Relaxed structures from a DFT study of these cases:
- Fe on Ga's site with added H near the interface of amorphous Al2O3 on amorphous InGaZnO4
- Fe on Ga's site near the interface of amorphous Al2O3 on amorphous InGaZnO4

They can include metastable forms and reference structures, such as a clean host or a free molecule. Learned potentials proposed many of the starting structures, and made any amorphous part.

A periodic cell (Al52FeGa19In20O158Zn20, net moment 5 μB), relaxed in r2SCAN:
270
Lattice="11 0 0 0 11 0 0 0 25.6374" pbc="T T T"
O 7.576 9.48 0.226
O 0.284 9.916 0.243
Ga 8.307 3.753 0.308
In 2.578 3.951 0.493
Zn 6.94 0.25 0.678
Zn 3.551 0.545 0.682
O 5.723 7.189 0.674
In 9.415 9.089 1.048
Ga 5.699 5.301 1.08
O 8.981 5.325 1.098
In 3.593 7.518 1.076
O 1.4 7.72 1.134
O 5.843 3.227 1.181
In 10.957 6.145 1.169
O 3.844 5.39 1.316
O 3.085 2.206 1.65
O 9.085 2.661 1.607
Zn 10.988 2.893 1.629
O 3.353 9.818 1.603
O 0.413 0.972 1.737
Zn 1.475 9.643 1.837
O 0.937 4.463 2.183
O 5.836 0.292 2.361
O 9.642 7.545 2.537
O 8.803 10.598 2.466
Ga 5.813 2.123 2.584
O 6.408 5.55 2.872
Zn 8.457 5.811 2.954
Ga 10.376 0.305 3.084
O 4.318 7.697 3.087
Ga 2.85 2.027 3.444
Zn 8.87 2.879 3.508
O 0.406 9.73 3.489
In 4.28 9.88 3.498
O 1.052 6.718 3.691
O 7.174 2.102 3.834
O 4.605 2.689 3.904
Zn 5.007 4.698 3.983
Ga 1.334 4.879 3.966
Ga 10.737 7.985 3.967
In 7.385 10.919 4.122
O 2.915 0.367 4.174
O 9.389 4.554 4.249
Zn 2.877 7.119 4.24
In 6.054 7.321 4.297
O 1.655 3.016 4.392
O 10.123 1.473 4.482
O 6.039 9.382 4.459
O 3.218 5.196 4.558
O 7.946 6.886 5.022
Zn 1.597 10.186 5.031
O 2.947 8.826 5.105
Ga 5.729 2.434 5.51
O 8.761 10.075 5.496
O 6.194 4.238 5.553
Zn 0.116 2.979 5.67
O 10.673 8.147 5.766
O 6.553 0.876 5.917
O 0.859 4.934 5.891
In 8.351 4.981 5.978
O 5.063 6.836 6.128
In 2.784 4.05 6.348
In 9.769 0.571 6.485
O 4.141 2.38 6.607
In 8.691 8.241 6.607
Zn 0.329 6.568 6.744
O 0.829 10.771 6.722
In 3.854 8.3 6.922
O 9.691 2.668 6.995
Zn 2.707 0.935 7.071
O 1.49 2.56 7.191
Zn 5.746 5.433 7.331
O 4.102 10.409 7.25
O 9.459 6.304 7.384
O 1.747 7.705 7.63
In 6.38 10.813 7.642
O 7.465 4.49 7.815
O 7.046 8.79 7.795
Ga 0.81 9.318 7.895
O 4.001 4.57 8.019
O 8.45 0.432 8.144
In 8.108 2.585 8.527
Ga 4.411 2.657 8.549
O 6.104 1.929 8.613
O 10.12 9.051 8.62
In 0.296 3.067 8.85
Zn 8.626 5.525 9.037
O 4.169 8.345 9.027
O 3.298 1.169 9.079
Ga 3.872 10.25 9.16
O 5.868 6.11 9.331
O 1.943 9.789 9.35
O 10.974 1.121 9.529
O 9.488 3.817 9.65
Zn 2.249 7.713 9.661
In 6.298 8.154 9.658
O 5.683 10.47 9.673
Ga 4.324 5.256 9.792
O 1.757 3.956 10.029
In 9.37 10.947 10.006
Zn 1.666 0.528 10.159
O 8.367 7.05 10.219
Ga 10.012 7.924 10.153
O 4.5 3.456 10.32
O 0.529 6.96 10.413
Zn 6.139 1.246 10.526
O 8.08 1.536 10.568
O 3.241 6.394 10.754
Ga 2.926 3.045 11.264
O 9.771 9.389 11.307
In 1.22 5.346 11.643
O 2.191 1.443 11.719
O 5.947 8.694 11.702
In 9.21 2.841 11.755
O 3.365 9.424 11.832
Fe 4.283 7.559 11.949
Zn 7.685 6.293 11.994
O 5.219 1.251 12.189
O 10.99 3.679 12.266
O 8.134 4.518 12.389
Zn 5.019 10.352 12.397
O 2.921 4.313 12.562
O 10.12 1.065 12.745
O 5.74 6.472 12.723
Ga 0.938 1.27 13.051
Ga 9.763 8.96 13.122
O 8.306 7.769 13.22
Ga 2.279 9.134 13.318
Zn 4.446 5.051 13.406
O 0.532 8.293 13.414
O 3.252 7.384 13.486
Ga 6.528 8.185 13.628
Ga 5.915 2.056 13.655
O 7.776 2.177 13.737
O 0.58 5.625 13.652
O 1.523 10.761 13.918
O 5.873 3.852 13.971
O 6.165 10.011 14.036
Al 0.071 4 14.078
Al 7.742 4.066 14.055
O 1.005 2.519 14.341
O 9.506 9.958 14.62
Al 0.646 7.006 14.652
In 9.293 1.075 14.784
O 9.435 3.784 14.833
O 7.476 5.569 15.065
O 3.108 9.234 15.109
O 5.302 1.416 15.32
O 5.713 7.586 15.318
O 4.111 5.698 15.359
Al 3.649 7.515 15.351
O 10.205 7.241 15.614
Al 6.155 10.861 15.59
O 1.973 6.783 15.744
Al 1.94 10.437 15.655
O 3.073 3.395 15.849
Al 5.82 5.707 15.839
Al 1.416 2.522 16.089
O 0.664 4.267 16.077
Al 2.462 5.051 16.082
Al 8.647 6.495 16.069
Al 9.827 8.977 16.077
O 7.778 0.31 16.18
O 2.246 0.993 16.319
Al 4.603 2.736 16.391
O 8.2 8.241 16.407
O 0.473 9.658 16.387
O 10.534 1.869 16.471
Al 9.817 3.57 16.666
O 5.747 4.086 16.754
O 5.528 9.76 16.811
Al 6.513 8.22 16.936
O 8.071 2.804 17.229
O 8.942 5.141 17.206
O 3.94 7.669 17.317
O 6.66 6.366 17.396
Al 7.277 4.327 17.615
Al 7.877 1.138 17.744
O 2.728 10.165 17.723
O 4.308 1.918 17.918
O 2.511 5.213 17.859
Al 4.191 9.313 17.86
Al 2.639 1.053 18.148
O 1.539 2.578 18.068
Al 0.985 9.581 18.098
Al 2.724 6.874 18.349
O 10.318 3.508 18.501
Al 10.876 1.783 18.633
Al 1.152 4.303 18.646
O 1.367 7.946 18.589
O 10.183 9.091 18.574
O 6.489 0.531 18.663
O 9.308 0.802 18.733
O 6.731 8.495 18.726
O 0.859 0.205 18.842
O 0.117 5.744 18.916
Al 9.453 5.039 19.217
Al 7.202 6.784 19.153
O 7.469 4.722 19.339
Al 10.686 7.437 19.291
O 8.938 6.827 19.35
Al 5.121 1.512 19.47
O 4.55 9.349 19.649
Al 9.471 10.306 19.657
Al 6.38 9.971 19.793
O 3.338 0.899 19.895
O 3.461 6.737 19.957
O 1.884 4.239 20.35
O 5.953 6.385 20.362
O 0.436 1.92 20.453
O 5.981 2.8 20.464
O 7.988 10.172 20.521
Al 0.964 0.205 20.724
Al 4.846 7.764 20.745
Al 6.16 4.62 20.786
O 5.566 0.352 20.892
O 2.063 9.766 20.863
O 9.769 4.702 20.952
O 0.098 7.481 21.022
Al 3.756 10.48 20.951
Al 2.952 5.472 21.067
O 10.434 10.379 21.093
Al 1.3 2.997 21.479
O 6.198 8.772 21.482
O 4.382 4.576 21.649
Al 6.594 1.656 21.819
Al 0.056 5.78 21.814
Al 1.664 8.172 21.777
O 3.612 8.237 22.015
Al 7.59 9.611 22.145
O 1.825 6.279 22.162
O 8.262 2.336 22.255
O 7.189 4.85 22.309
Al 8.87 4.184 22.392
O 0.994 0.475 22.545
O 2.695 2.453 22.505
O 0.445 3.976 22.643
O 3.867 10.929 22.77
Al 4.146 3.366 22.919
Al 10.606 10.241 22.877
O 6.994 0.102 23.022
O 9.062 9.076 23.003
O 5.611 2.391 23.137
O 9.796 5.931 23.106
Al 2.469 0.853 23.311
O 0.769 8.861 23.283
O 5.032 6.441 23.636
Al 4.152 7.911 23.638
Al 6.585 5.757 23.714
Al 5.352 10.83 23.748
Al 9.287 7.459 23.767
Al 8.696 1.711 23.874
O 9.995 0.529 24.2
O 9.314 3.535 24.21
O 7.589 7.161 24.201
Al 0.099 3.944 24.332
O 5.364 9.125 24.263
O 4.063 3.477 24.69
O 2.837 8.056 24.773
O 2.151 0.538 24.975
Al 5.715 2.644 25.027
Al 1.052 8.398 25.015
O 6.702 4.606 25.105
O 5.198 0.81 25.24
O 7.502 1.952 25.189
O 0.999 5.154 25.221
O 10.274 7.665 25.236
Al 6.565 8.218 25.204
O 0.589 2.583 25.344
Al 0.443 0.749 25.501

A periodic cell (Al52FeGa19In20O158Zn20, charge +2, net moment 3 μB), relaxed in HSE06:
270
Lattice="11 0 0 0 11 0 0 0 25.6374" pbc="T T T"
O 7.575 9.481 0.223
O 0.253 9.916 0.227
Ga 8.309 3.764 0.301
In 2.593 3.965 0.498
O 5.691 7.21 0.636
Zn 6.919 0.246 0.657
Zn 3.531 0.564 0.654
In 9.403 9.082 1.042
Ga 5.691 5.327 1.063
O 8.992 5.331 1.086
In 10.961 6.139 1.139
In 3.575 7.532 1.062
O 1.391 7.723 1.12
O 5.841 3.238 1.173
O 3.84 5.409 1.31
O 9.084 2.686 1.61
Zn 10.995 2.895 1.606
O 3.334 9.846 1.605
O 0.398 0.964 1.724
O 3.065 2.217 1.65
Zn 1.455 9.662 1.809
O 0.929 4.477 2.191
O 5.835 0.307 2.352
O 9.657 7.549 2.517
O 8.8 10.581 2.483
Ga 5.807 2.132 2.57
O 6.382 5.585 2.857
Zn 8.452 5.814 2.929
Ga 10.364 0.31 3.075
O 4.295 7.726 3.071
Ga 2.849 2.033 3.444
Zn 8.855 2.876 3.506
O 0.409 9.742 3.486
In 4.272 9.904 3.473
O 1.059 6.715 3.717
O 7.152 2.103 3.839
O 4.602 2.695 3.896
Ga 10.755 7.991 3.935
Zn 4.983 4.703 3.953
Ga 1.351 4.878 3.974
In 7.367 10.931 4.109
O 2.94 0.388 4.21
Zn 2.874 7.131 4.231
O 9.331 4.555 4.266
In 6.018 7.346 4.266
O 1.665 3.025 4.396
O 6.02 9.403 4.435
O 10.125 1.472 4.488
O 3.216 5.204 4.603
O 7.898 6.901 4.983
Zn 1.596 10.199 5.015
O 2.943 8.835 5.118
Ga 5.732 2.446 5.485
O 6.163 4.258 5.537
O 8.732 10.101 5.495
Zn 0.138 2.971 5.672
O 10.634 8.141 5.736
O 6.576 0.914 5.944
O 0.862 4.926 5.916
In 8.273 5.015 5.946
O 5.078 6.859 6.127
In 2.791 4.067 6.393
In 9.767 0.562 6.469
In 8.65 8.238 6.497
O 4.18 2.409 6.645
Zn 0.277 6.568 6.713
O 0.836 10.772 6.727
In 3.84 8.292 6.896
Zn 2.773 0.955 7.053
O 9.757 2.621 7.061
O 1.534 2.56 7.215
Zn 5.681 5.38 7.295
O 4.189 10.39 7.277
O 9.383 6.335 7.366
O 1.715 7.714 7.636
In 6.395 10.815 7.633
O 7.445 4.427 7.779
O 7.081 8.821 7.756
Ga 0.828 9.34 7.9
O 8.442 0.441 8.142
O 4.003 4.557 8.111
In 8.08 2.56 8.531
Ga 4.42 2.657 8.597
O 6.083 1.845 8.72
O 10.159 9.122 8.679
In 0.218 3.046 8.79
Zn 8.579 5.511 9
O 4.175 8.291 8.991
O 3.353 1.12 9.094
Ga 3.908 10.201 9.151
O 5.91 6.085 9.292
O 1.992 9.776 9.369
In 6.282 8.092 9.51
O 10.971 1.139 9.571
Zn 2.208 7.696 9.634
O 9.422 3.803 9.669
O 5.718 10.267 9.813
Ga 4.42 5.257 9.942
O 1.615 3.966 10.024
In 9.395 10.933 9.963
Zn 1.684 0.557 10.094
Ga 10.009 7.97 10.149
O 8.362 7.087 10.222
O 4.418 3.442 10.392
O 0.475 6.952 10.431
Zn 6.163 1.118 10.584
O 8.09 1.47 10.601
O 3.198 6.451 10.767
Ga 2.781 3.074 11.226
O 9.762 9.411 11.336
In 1.008 5.296 11.619
O 2.165 1.431 11.707
In 9.152 2.786 11.784
O 3.411 9.133 11.893
Zn 8.058 6.355 12.04
Fe 4.264 7.345 12.014
O 5.214 5.963 12.077
O 5.777 8.343 12.217
O 5.245 1.11 12.251
O 10.913 3.603 12.311
O 8.126 4.552 12.412
Zn 4.984 10.239 12.522
O 2.692 4.303 12.566
O 10.117 0.996 12.822
Ga 0.928 1.276 13.052
Ga 9.833 9.098 13.158
O 8.367 7.849 13.254
Ga 2.225 9.142 13.31
O 3.326 7.176 13.423
O 0.548 8.297 13.431
Zn 4.237 4.757 13.518
O 0.32 5.66 13.604
Ga 5.941 1.996 13.67
O 7.789 2.186 13.717
Ga 6.741 8.404 13.91
O 1.611 10.78 13.906
O 5.854 3.815 13.96
Al 0.033 3.989 14.113
Al 7.731 4.062 14.063
O 6.29 10.165 14.125
O 0.986 2.509 14.351
Al 0.561 6.985 14.654
O 9.535 9.963 14.717
In 9.312 1.089 14.829
O 9.4 3.749 14.877
O 7.477 5.606 15.021
O 3.147 9.163 14.997
O 5.721 7.593 15.285
O 5.331 1.445 15.365
O 4.157 5.693 15.369
Al 3.709 7.498 15.411
O 2.017 6.747 15.56
O 10.218 7.25 15.727
Al 2.037 10.429 15.66
Al 6.201 10.937 15.712
O 3.102 3.415 15.806
Al 5.857 5.688 15.851
O 0.685 4.291 16.013
Al 1.423 2.526 16.083
Al 2.452 5.047 16.073
Al 8.632 6.502 16.1
O 7.828 0.35 16.241
Al 9.866 8.991 16.212
O 2.288 1.013 16.297
O 8.163 8.261 16.334
O 0.564 9.638 16.34
Al 4.615 2.757 16.409
O 10.553 1.883 16.496
Al 9.795 3.556 16.696
O 5.785 4.09 16.752
O 5.534 9.738 16.809
Al 6.526 8.218 16.975
O 8.921 5.13 17.202
O 8.086 2.805 17.292
O 3.925 7.669 17.305
O 6.674 6.385 17.377
O 2.774 10.162 17.63
Al 7.287 4.314 17.657
Al 7.901 1.152 17.812
O 2.491 5.248 17.829
O 4.32 1.952 17.928
Al 4.217 9.307 17.889
O 1.563 2.604 18.036
Al 1.036 9.598 18.05
Al 2.662 1.074 18.135
Al 2.729 6.879 18.388
O 10.162 9.106 18.416
O 10.344 3.525 18.498
Al 10.906 1.791 18.617
O 1.377 7.968 18.565
O 6.485 0.522 18.654
O 9.347 0.806 18.747
Al 1.157 4.313 18.655
O 6.731 8.485 18.736
O 0.906 0.209 18.795
O 0.125 5.759 18.878
Al 9.468 5.06 19.216
Al 7.209 6.773 19.178
O 8.952 6.853 19.301
Al 10.701 7.444 19.252
O 7.472 4.763 19.351
Al 5.128 1.514 19.479
Al 9.486 10.285 19.62
O 4.553 9.342 19.651
Al 6.383 9.965 19.821
O 3.36 0.879 19.862
O 3.471 6.733 19.968
O 1.885 4.253 20.344
O 0.475 1.917 20.413
O 5.952 6.39 20.373
O 5.993 2.81 20.455
O 8.012 10.163 20.496
Al 0.985 0.2 20.695
Al 6.148 4.626 20.819
Al 4.856 7.765 20.775
O 2.079 9.766 20.834
O 5.576 0.36 20.885
O 9.773 4.727 20.937
O 0.113 7.492 20.976
O 10.47 10.336 21.032
Al 3.763 10.478 20.954
Al 2.951 5.476 21.087
Al 1.294 3.002 21.471
O 6.211 8.798 21.456
O 4.376 4.571 21.655
Al 6.606 1.674 21.824
Al 0.054 5.801 21.804
Al 1.663 8.187 21.768
O 3.613 8.26 22.01
Al 7.602 9.633 22.136
O 8.267 2.36 22.247
O 1.815 6.297 22.153
O 7.191 4.863 22.316
Al 8.88 4.215 22.395
O 0.988 0.478 22.502
O 2.682 2.46 22.499
O 0.43 3.983 22.625
Al 10.608 10.245 22.843
O 3.862 10.95 22.753
Al 4.138 3.359 22.925
O 6.997 0.118 23
O 9.069 9.088 22.975
O 5.605 2.39 23.13
O 9.785 5.956 23.076
Al 2.451 0.854 23.294
O 0.767 8.869 23.262
O 5.041 6.478 23.587
Al 4.149 7.939 23.639
Al 6.583 5.778 23.716
Al 5.352 10.862 23.726
Al 9.284 7.476 23.756
Al 8.705 1.738 23.864
O 9.995 0.539 24.158
O 9.317 3.558 24.201
O 7.587 7.184 24.188
O 5.366 9.155 24.238
Al 0.108 3.928 24.321
O 4.063 3.481 24.688
O 2.831 8.072 24.767
O 2.128 0.528 24.949
Al 5.718 2.655 25.025
Al 1.04 8.408 25.002
O 6.696 4.633 25.109
O 5.197 0.823 25.228
O 7.506 1.973 25.174
O 1.01 5.125 25.22
O 10.274 7.667 25.218
Al 6.556 8.238 25.184
O 0.57 2.566 25.328
Al 0.423 0.744 25.483

A periodic cell (Al52FeGa19In20O158Zn20, charge +1, net moment 4 μB), relaxed in HSE06:
270
Lattice="11 0 0 0 11 0 0 0 25.6374" pbc="T T T"
O 7.573 9.471 0.223
O 0.254 9.909 0.229
Ga 8.305 3.753 0.298
In 2.589 3.96 0.492
O 5.698 7.204 0.641
Zn 6.906 0.233 0.657
Zn 3.529 0.557 0.66
In 9.401 9.076 1.045
Ga 5.69 5.32 1.062
O 8.991 5.324 1.074
In 10.959 6.135 1.135
In 3.58 7.529 1.059
O 1.391 7.715 1.113
O 5.837 3.23 1.175
O 3.838 5.405 1.296
O 3.058 2.215 1.648
O 9.077 2.683 1.616
Zn 10.989 2.889 1.607
O 3.333 9.835 1.603
O 0.388 0.958 1.723
Zn 1.454 9.648 1.814
O 0.923 4.474 2.185
O 5.828 0.301 2.347
O 9.653 7.537 2.518
O 8.802 10.565 2.494
Ga 5.813 2.123 2.574
O 6.388 5.58 2.855
Zn 8.451 5.799 2.918
Ga 10.367 0.298 3.081
O 4.302 7.718 3.067
Ga 2.851 2.03 3.444
Zn 8.859 2.865 3.518
O 0.409 9.73 3.487
In 4.268 9.896 3.477
O 1.065 6.719 3.706
O 7.158 2.086 3.842
O 4.606 2.686 3.895
Ga 10.746 7.98 3.942
Zn 5 4.695 3.968
Ga 1.35 4.882 3.966
In 7.374 10.921 4.129
O 2.923 0.377 4.191
Zn 2.883 7.126 4.236
O 9.33 4.557 4.256
In 6.029 7.344 4.271
O 1.659 3.025 4.385
O 6.023 9.398 4.426
O 10.125 1.461 4.489
O 3.221 5.197 4.581
O 7.9 6.912 5.014
Zn 1.595 10.181 5.028
O 2.955 8.831 5.115
Ga 5.733 2.438 5.497
O 6.179 4.247 5.538
O 8.729 10.096 5.524
Zn 0.139 2.973 5.675
O 10.631 8.139 5.738
O 6.559 0.894 5.946
O 0.865 4.937 5.9
In 8.297 5.024 5.952
O 5.07 6.859 6.117
In 2.789 4.072 6.375
In 9.78 0.557 6.489
O 4.167 2.413 6.627
In 8.656 8.241 6.556
Zn 0.299 6.58 6.725
O 0.837 10.76 6.737
In 3.858 8.307 6.907
O 9.752 2.624 7.044
Zn 2.758 0.96 7.055
O 1.524 2.571 7.202
Zn 5.715 5.419 7.31
O 4.161 10.41 7.257
O 9.413 6.332 7.374
O 1.734 7.722 7.642
In 6.406 10.816 7.659
O 7.461 4.456 7.78
O 7.082 8.816 7.823
Ga 0.837 9.339 7.936
O 4.005 4.579 8.06
O 8.454 0.444 8.155
In 8.103 2.575 8.523
Ga 4.424 2.674 8.571
O 6.103 1.902 8.676
O 10.161 9.1 8.69
In 0.247 3.053 8.811
Zn 8.592 5.525 9.015
O 4.197 8.335 8.993
O 3.337 1.157 9.079
Ga 3.903 10.238 9.136
O 5.906 6.107 9.31
O 2 9.788 9.384
O 10.977 1.127 9.544
In 6.281 8.132 9.632
O 9.448 3.809 9.652
Zn 2.26 7.684 9.653
O 5.699 10.386 9.763
Ga 4.377 5.28 9.859
O 1.661 3.961 10.023
In 9.395 10.937 9.99
Zn 1.683 0.561 10.112
O 8.364 7.066 10.233
Ga 10.01 7.943 10.176
O 4.447 3.467 10.349
O 0.511 6.967 10.447
Zn 6.167 1.212 10.558
O 8.105 1.499 10.594
O 3.262 6.435 10.762
Ga 2.835 3.064 11.224
O 9.76 9.399 11.343
In 1.119 5.331 11.642
O 2.181 1.434 11.711
In 9.179 2.826 11.77
O 5.935 8.505 11.908
O 3.459 9.208 11.91
Zn 7.752 6.324 12.007
Fe 4.333 7.482 12.068
O 5.246 1.204 12.224
O 10.933 3.666 12.288
O 8.1 4.533 12.399
O 5.41 6.161 12.363
Zn 5.024 10.322 12.425
O 2.771 4.287 12.557
O 10.131 1.05 12.803
Ga 0.952 1.254 13.063
O 8.331 7.794 13.238
Ga 9.817 9.005 13.153
Ga 2.274 9.072 13.354
Zn 4.295 4.88 13.473
O 3.275 7.276 13.502
O 0.545 8.273 13.459
Ga 5.928 2.039 13.678
O 7.78 2.183 13.737
O 0.476 5.632 13.654
Ga 6.699 8.403 13.797
O 1.596 10.741 13.898
O 5.86 3.843 13.999
Al 0.055 3.984 14.091
Al 7.743 4.059 14.062
O 6.24 10.153 14.073
O 1.005 2.51 14.346
Al 0.603 6.973 14.696
O 9.511 9.951 14.667
In 9.303 1.082 14.805
O 9.424 3.761 14.854
O 7.486 5.583 15.036
O 3.127 9.187 15.085
O 5.734 7.593 15.233
O 5.312 1.442 15.354
O 4.134 5.685 15.387
Al 3.66 7.48 15.369
O 1.981 6.753 15.719
O 10.196 7.242 15.692
Al 1.989 10.426 15.658
Al 6.178 10.923 15.669
O 3.082 3.4 15.84
Al 5.846 5.671 15.82
Al 1.416 2.516 16.09
O 0.67 4.264 16.067
Al 2.453 5.038 16.104
Al 8.618 6.5 16.104
O 7.807 0.333 16.213
Al 9.841 8.983 16.151
O 2.264 0.995 16.307
Al 4.604 2.75 16.412
O 8.168 8.263 16.361
O 0.513 9.649 16.361
O 10.541 1.868 16.479
Al 9.818 3.56 16.678
O 5.769 4.083 16.762
O 5.526 9.743 16.792
Al 6.504 8.213 16.939
O 8.928 5.125 17.204
O 8.085 2.795 17.263
O 3.954 7.658 17.306
O 6.676 6.381 17.353
Al 7.288 4.304 17.634
O 2.749 10.158 17.677
Al 7.893 1.14 17.782
O 4.309 1.929 17.927
O 2.509 5.213 17.868
Al 4.203 9.303 17.866
Al 2.647 1.054 18.143
O 1.547 2.579 18.056
Al 1.01 9.582 18.07
Al 2.731 6.871 18.356
O 10.331 3.509 18.501
O 10.172 9.09 18.484
Al 10.891 1.78 18.626
O 1.374 7.95 18.569
O 6.484 0.52 18.652
O 9.329 0.796 18.74
Al 1.149 4.298 18.653
O 6.713 8.48 18.717
O 0.879 0.197 18.819
O 0.117 5.745 18.891
Al 9.457 5.048 19.208
Al 7.199 6.771 19.151
O 7.459 4.747 19.335
O 8.94 6.837 19.305
Al 10.693 7.434 19.259
Al 5.121 1.504 19.475
O 4.546 9.344 19.642
Al 9.482 10.284 19.631
Al 6.377 9.958 19.801
O 3.347 0.881 19.878
O 3.462 6.733 19.957
O 0.454 1.91 20.432
O 1.874 4.241 20.351
O 5.948 6.385 20.358
O 5.983 2.803 20.456
O 7.999 10.152 20.493
Al 0.971 0.195 20.706
Al 4.846 7.761 20.75
Al 6.147 4.622 20.8
O 2.066 9.759 20.846
O 5.572 0.352 20.884
O 9.76 4.716 20.937
Al 3.753 10.47 20.948
O 0.1 7.482 20.987
Al 2.945 5.471 21.069
O 10.448 10.35 21.058
Al 1.289 2.994 21.474
O 6.199 8.786 21.454
O 4.371 4.57 21.65
Al 6.597 1.666 21.816
Al 0.048 5.787 21.798
Al 1.656 8.174 21.765
O 3.609 8.247 22.004
O 1.812 6.286 22.147
Al 7.591 9.621 22.129
O 8.258 2.35 22.246
O 7.183 4.855 22.309
Al 8.871 4.203 22.39
O 0.985 0.469 22.518
O 2.679 2.454 22.505
O 0.422 3.973 22.626
O 3.858 10.938 22.753
Al 4.136 3.356 22.918
Al 10.6 10.238 22.854
O 6.995 0.11 23
O 9.057 9.078 22.98
O 5.6 2.383 23.129
O 9.784 5.943 23.08
Al 2.452 0.847 23.297
O 0.759 8.858 23.266
O 5.037 6.468 23.605
Al 4.148 7.931 23.63
Al 6.579 5.766 23.711
Al 5.349 10.852 23.721
Al 9.282 7.465 23.753
Al 8.693 1.724 23.861
O 9.985 0.529 24.167
O 9.308 3.545 24.199
O 7.586 7.169 24.187
O 5.366 9.146 24.236
Al 0.098 3.922 24.32
O 4.061 3.476 24.684
O 2.833 8.069 24.764
O 2.127 0.526 24.955
Al 5.713 2.648 25.023
Al 1.04 8.402 25.001
O 6.692 4.621 25.106
O 5.191 0.814 25.224
O 7.499 1.963 25.176
O 1.005 5.118 25.215
O 10.269 7.662 25.22
Al 6.555 8.226 25.18
O 0.562 2.561 25.328
Al 0.42 0.738 25.485
